Relaxed structures from a DFT study of CHCCHCCCHCHO adsorbed on Ru(10-11)

They can include metastable forms and reference structures, such as a clean host or a free molecule. Learned potentials proposed many of the starting structures, and made any amorphous part.

A slab (C7H4ORu56), relaxed in rev-vdW-DF2 with the first 28 atoms held:
68
Lattice="9.7555 0 0 -4.8777 9.4871 0 0 0 22.5" pbc="T T F"
Ru 3.493 0 6
Ru 8.371 1.355 6
Ru 3.493 2.711 6
Ru -1.385 4.066 6
Ru 3.493 5.421 6
Ru -1.385 6.777 6
Ru 3.493 8.132 6
Ru 0.866 0 6.343
Ru 5.743 1.355 6.343
Ru 0.866 2.711 6.343
Ru 5.744 4.066 6.343
Ru 0.866 5.421 6.343
Ru 5.744 6.777 6.343
Ru 0.866 8.132 6.343
Ru 7.241 0 8.058
Ru 2.363 1.355 8.058
Ru 7.241 2.711 8.058
Ru 2.363 4.066 8.058
Ru -2.515 5.421 8.058
Ru 2.363 6.777 8.058
Ru -2.515 8.132 8.058
Ru 4.614 0 8.401
Ru -0.264 1.355 8.401
Ru 4.614 2.711 8.401
Ru -0.264 4.066 8.401
Ru 4.614 5.421 8.401
Ru -0.264 6.777 8.401
Ru 4.614 8.132 8.401
Ru 1.232 0.005 10.148
Ru 6.117 1.368 10.115
Ru 1.219 2.723 10.147
Ru 1.23 5.424 10.124
Ru 6.102 4.084 10.151
Ru 6.11 6.767 10.152
Ru 1.246 8.144 10.177
Ru 8.363 0.035 10.422
Ru 3.501 1.344 10.481
Ru 8.344 2.733 10.486
Ru 3.466 4.075 10.487
Ru -1.38 5.433 10.476
Ru 3.479 6.775 10.48
Ru -1.402 8.133 10.492
Ru 0.084 1.38 12.13
Ru 5.016 2.702 12.128
Ru 0.16 4.068 12.138
Ru 4.986 5.395 12.159
Ru 0.17 6.754 12.172
Ru 5.009 8.149 12.153
Ru 0.098 9.472 12.227
Ru 7.204 1.351 12.404
Ru 2.34 2.694 12.415
Ru 7.244 4.036 12.43
Ru 2.306 0.148 12.475
Ru 2.38 5.363 12.529
Ru -2.538 6.715 12.547
Ru 2.415 8.163 12.495
C -0.093 8.126 13.81
O 3.99 5.377 14.006
C 1.184 7.546 13.968
C -3.839 7.652 13.988
C -2.551 8.271 13.973
C -1.329 7.685 14.404
H 1.5 6.989 14.865
C 4.209 6.173 15.045
C 5.137 7.177 15.094
H -1.302 6.96 15.232
H 3.61 5.926 15.931
H 5.27 7.671 16.063

A slab (C7H4ORu56), relaxed in rev-vdW-DF2 with the first 28 atoms held:
68
Lattice="9.7555 0 0 -4.8777 9.4871 0 0 0 22.5" pbc="T T F"
Ru 3.493 0 6
Ru 8.371 1.355 6
Ru 3.493 2.711 6
Ru -1.385 4.066 6
Ru 3.493 5.421 6
Ru -1.385 6.777 6
Ru 3.493 8.132 6
Ru 0.866 0 6.343
Ru 5.743 1.355 6.343
Ru 0.866 2.711 6.343
Ru 5.744 4.066 6.343
Ru 0.866 5.421 6.343
Ru 5.744 6.777 6.343
Ru 0.866 8.132 6.343
Ru 7.241 0 8.058
Ru 2.363 1.355 8.058
Ru 7.241 2.711 8.058
Ru 2.363 4.066 8.058
Ru -2.515 5.421 8.058
Ru 2.363 6.777 8.058
Ru -2.515 8.132 8.058
Ru 4.614 0 8.401
Ru -0.264 1.355 8.401
Ru 4.614 2.711 8.401
Ru -0.264 4.066 8.401
Ru 4.614 5.421 8.401
Ru -0.264 6.777 8.401
Ru 4.614 8.132 8.401
Ru 1.21 0.006 10.143
Ru 1.208 2.716 10.134
Ru 1.208 5.427 10.143
Ru 1.225 8.124 10.143
Ru 6.096 1.361 10.157
Ru 6.102 4.086 10.15
Ru 6.094 6.785 10.172
Ru 8.34 0.009 10.488
Ru 3.497 1.351 10.482
Ru 8.34 2.715 10.479
Ru 3.49 4.1 10.488
Ru -1.411 5.456 10.499
Ru 3.5 6.757 10.502
Ru -1.416 8.121 10.476
Ru 0.106 1.365 12.144
Ru 4.971 2.682 12.127
Ru 0.128 4.069 12.137
Ru 4.98 8.171 12.133
Ru 4.973 0 12.157
Ru 0.128 6.757 12.18
Ru 4.972 5.462 12.278
Ru 2.313 0.051 12.404
Ru 2.306 2.699 12.393
Ru 7.305 4.091 12.437
Ru 2.318 5.381 12.411
Ru 7.285 1.36 12.525
Ru -2.474 6.835 12.491
Ru 2.377 8.089 12.46
C 5.972 0.163 13.912
C 5.886 2.56 13.935
C 0.913 8.272 13.922
C 5.953 3.954 13.957
O -2.906 6.722 14.435
C 5.132 5.007 14.463
C 5.577 6.368 14.48
C 6.33 1.373 14.579
H 4.864 7.126 14.846
H 0.538 7.691 14.773
H 4.179 4.773 14.953
H 6.922 1.389 15.501

A slab (C7H4ORu56), relaxed in rev-vdW-DF2 with the first 28 atoms held:
68
Lattice="9.7555 0 0 -4.8777 9.4871 0 0 0 22.5" pbc="T T F"
Ru 3.493 0 6
Ru 8.371 1.355 6
Ru 3.493 2.711 6
Ru -1.385 4.066 6
Ru 3.493 5.421 6
Ru -1.385 6.777 6
Ru 3.493 8.132 6
Ru 0.866 0 6.343
Ru 5.743 1.355 6.343
Ru 0.866 2.711 6.343
Ru 5.744 4.066 6.343
Ru 0.866 5.421 6.343
Ru 5.744 6.777 6.343
Ru 0.866 8.132 6.343
Ru 7.241 0 8.058
Ru 2.363 1.355 8.058
Ru 7.241 2.711 8.058
Ru 2.363 4.066 8.058
Ru -2.515 5.421 8.058
Ru 2.363 6.777 8.058
Ru -2.515 8.132 8.058
Ru 4.614 0 8.401
Ru -0.264 1.355 8.401
Ru 4.614 2.711 8.401
Ru -0.264 4.066 8.401
Ru 4.614 5.421 8.401
Ru -0.264 6.777 8.401
Ru 4.614 8.132 8.401
Ru 1.233 0.009 10.139
Ru 6.106 1.358 10.146
Ru 1.216 2.714 10.147
Ru 6.121 4.068 10.112
Ru 1.232 5.427 10.134
Ru 6.121 6.779 10.186
Ru 1.239 8.149 10.15
Ru -1.389 5.402 10.434
Ru 3.467 1.36 10.488
Ru 8.352 2.702 10.488
Ru 3.5 4.081 10.48
Ru 3.479 6.786 10.495
Ru -1.4 8.149 10.477
Ru 3.515 9.479 10.485
Ru 5.019 0.042 12.129
Ru 0.138 1.371 12.139
Ru 5.017 2.725 12.133
Ru 0.093 4.053 12.133
Ru 4.968 5.432 12.214
Ru 0.111 6.783 12.154
Ru 5.052 8.162 12.206
Ru 7.229 1.394 12.424
Ru 2.343 2.732 12.411
Ru 7.209 4.081 12.405
Ru 2.43 0.07 12.507
Ru 2.296 5.295 12.464
Ru -2.473 6.752 12.505
Ru 2.333 8.203 12.541
C 4.752 6.73 13.804
C 2.301 6.656 13.964
C 0.999 7.221 13.95
C -3.732 7.304 14.024
C 3.534 7.202 14.407
O 2.889 0.184 14.47
H 0.476 7.659 14.812
C -3.135 7.725 15.247
H 3.588 7.918 15.241
C -2.304 8.818 15.395
H -3.365 7.148 16.149
H -1.892 9.052 16.389

A slab (C7H4ORu56), relaxed in rev-vdW-DF2 with the first 28 atoms held:
68
Lattice="9.7555 0 0 -4.8777 9.4871 0 0 0 22.5" pbc="T T F"
Ru 3.493 0 6
Ru 8.371 1.355 6
Ru 3.493 2.711 6
Ru -1.385 4.066 6
Ru 3.493 5.421 6
Ru -1.385 6.777 6
Ru 3.493 8.132 6
Ru 0.866 0 6.343
Ru 5.743 1.355 6.343
Ru 0.866 2.711 6.343
Ru 5.744 4.066 6.343
Ru 0.866 5.421 6.343
Ru 5.744 6.777 6.343
Ru 0.866 8.132 6.343
Ru 7.241 0 8.058
Ru 2.363 1.355 8.058
Ru 7.241 2.711 8.058
Ru 2.363 4.066 8.058
Ru -2.515 5.421 8.058
Ru 2.363 6.777 8.058
Ru -2.515 8.132 8.058
Ru 4.614 0 8.401
Ru -0.264 1.355 8.401
Ru 4.614 2.711 8.401
Ru -0.264 4.066 8.401
Ru 4.614 5.421 8.401
Ru -0.264 6.777 8.401
Ru 4.614 8.132 8.401
Ru 1.207 2.717 10.135
Ru 1.22 5.41 10.139
Ru 6.091 6.783 10.141
Ru 1.222 0.001 10.154
Ru 6.105 1.379 10.151
Ru 6.093 4.068 10.154
Ru 1.224 8.139 10.153
Ru 8.343 0.003 10.485
Ru 3.468 1.377 10.484
Ru -1.389 2.736 10.485
Ru 3.476 4.04 10.499
Ru -1.413 5.406 10.473
Ru 3.462 6.78 10.48
Ru -1.381 8.142 10.488
Ru 0.108 1.349 12.124
Ru 5.002 5.441 12.133
Ru 0.103 6.777 12.138
Ru 5.01 8.139 12.135
Ru 0.131 9.454 12.13
Ru 4.99 2.765 12.21
Ru 0.13 4.047 12.19
Ru 7.242 4.143 12.419
Ru 2.391 5.38 12.449
Ru -2.559 6.791 12.401
Ru 7.286 1.4 12.456
Ru 2.326 2.692 12.507
Ru 2.429 8.122 12.524
Ru -2.512 9.44 12.474
C 5.855 1.141 13.906
C 0.916 5.478 13.908
C 1.101 6.858 13.888
C 1.029 9.248 13.944
O 2.718 1.394 14.153
C 3.627 2.345 14.411
C 5.066 2.262 14.35
C 1.461 8.057 14.576
H 0.591 4.906 14.787
H 5.583 3.059 14.896
H 3.237 3.183 15.01
H 2.038 8.06 15.509

A slab (C7H4ORu56), relaxed in rev-vdW-DF2 with the first 28 atoms held:
68
Lattice="9.7555 0 0 -4.8777 9.4871 0 0 0 22.5" pbc="T T F"
Ru 3.493 0 6
Ru 8.371 1.355 6
Ru 3.493 2.711 6
Ru -1.385 4.066 6
Ru 3.493 5.421 6
Ru -1.385 6.777 6
Ru 3.493 8.132 6
Ru 0.866 0 6.343
Ru 5.743 1.355 6.343
Ru 0.866 2.711 6.343
Ru 5.744 4.066 6.343
Ru 0.866 5.421 6.343
Ru 5.744 6.777 6.343
Ru 0.866 8.132 6.343
Ru 7.241 0 8.058
Ru 2.363 1.355 8.058
Ru 7.241 2.711 8.058
Ru 2.363 4.066 8.058
Ru -2.515 5.421 8.058
Ru 2.363 6.777 8.058
Ru -2.515 8.132 8.058
Ru 4.614 0 8.401
Ru -0.264 1.355 8.401
Ru 4.614 2.711 8.401
Ru -0.264 4.066 8.401
Ru 4.614 5.421 8.401
Ru -0.264 6.777 8.401
Ru 4.614 8.132 8.401
Ru 6.11 1.347 10.138
Ru 1.225 2.717 10.119
Ru 6.087 4.07 10.148
Ru 1.229 5.428 10.145
Ru 1.237 8.142 10.145
Ru 1.232 0.01 10.182
Ru 6.112 6.774 10.156
Ru 3.473 1.395 10.427
Ru 8.347 2.693 10.483
Ru 3.467 4.086 10.495
Ru -1.382 5.426 10.482
Ru 3.498 6.798 10.506
Ru -1.402 8.115 10.451
Ru 3.476 9.473 10.515
Ru 4.985 0.056 12.077
Ru 4.981 2.713 12.131
Ru 0.116 4.052 12.132
Ru 5.022 5.414 12.138
Ru 0.149 6.775 12.131
Ru 0.105 1.33 12.247
Ru 5.016 8.105 12.239
Ru 2.309 2.68 12.408
Ru 7.213 4.058 12.416
Ru 2.369 5.358 12.421
Ru 2.439 0.04 12.5
Ru 7.169 1.477 12.492
Ru -2.446 6.682 12.513
Ru 2.322 8.091 12.544
C 9.16 0.018 13.746
C 7.752 0.131 13.898
O 0.913 7.187 14.011
C -3.297 8.5 14
C -2.031 7.924 14.074
C 5.126 8.575 14.442
H 7.262 0.097 14.885
C 0.269 7.695 15.063
C -1.054 8.027 15.12
H 4.724 7.898 15.208
H 0.91 7.85 15.938
H -1.392 8.447 16.074
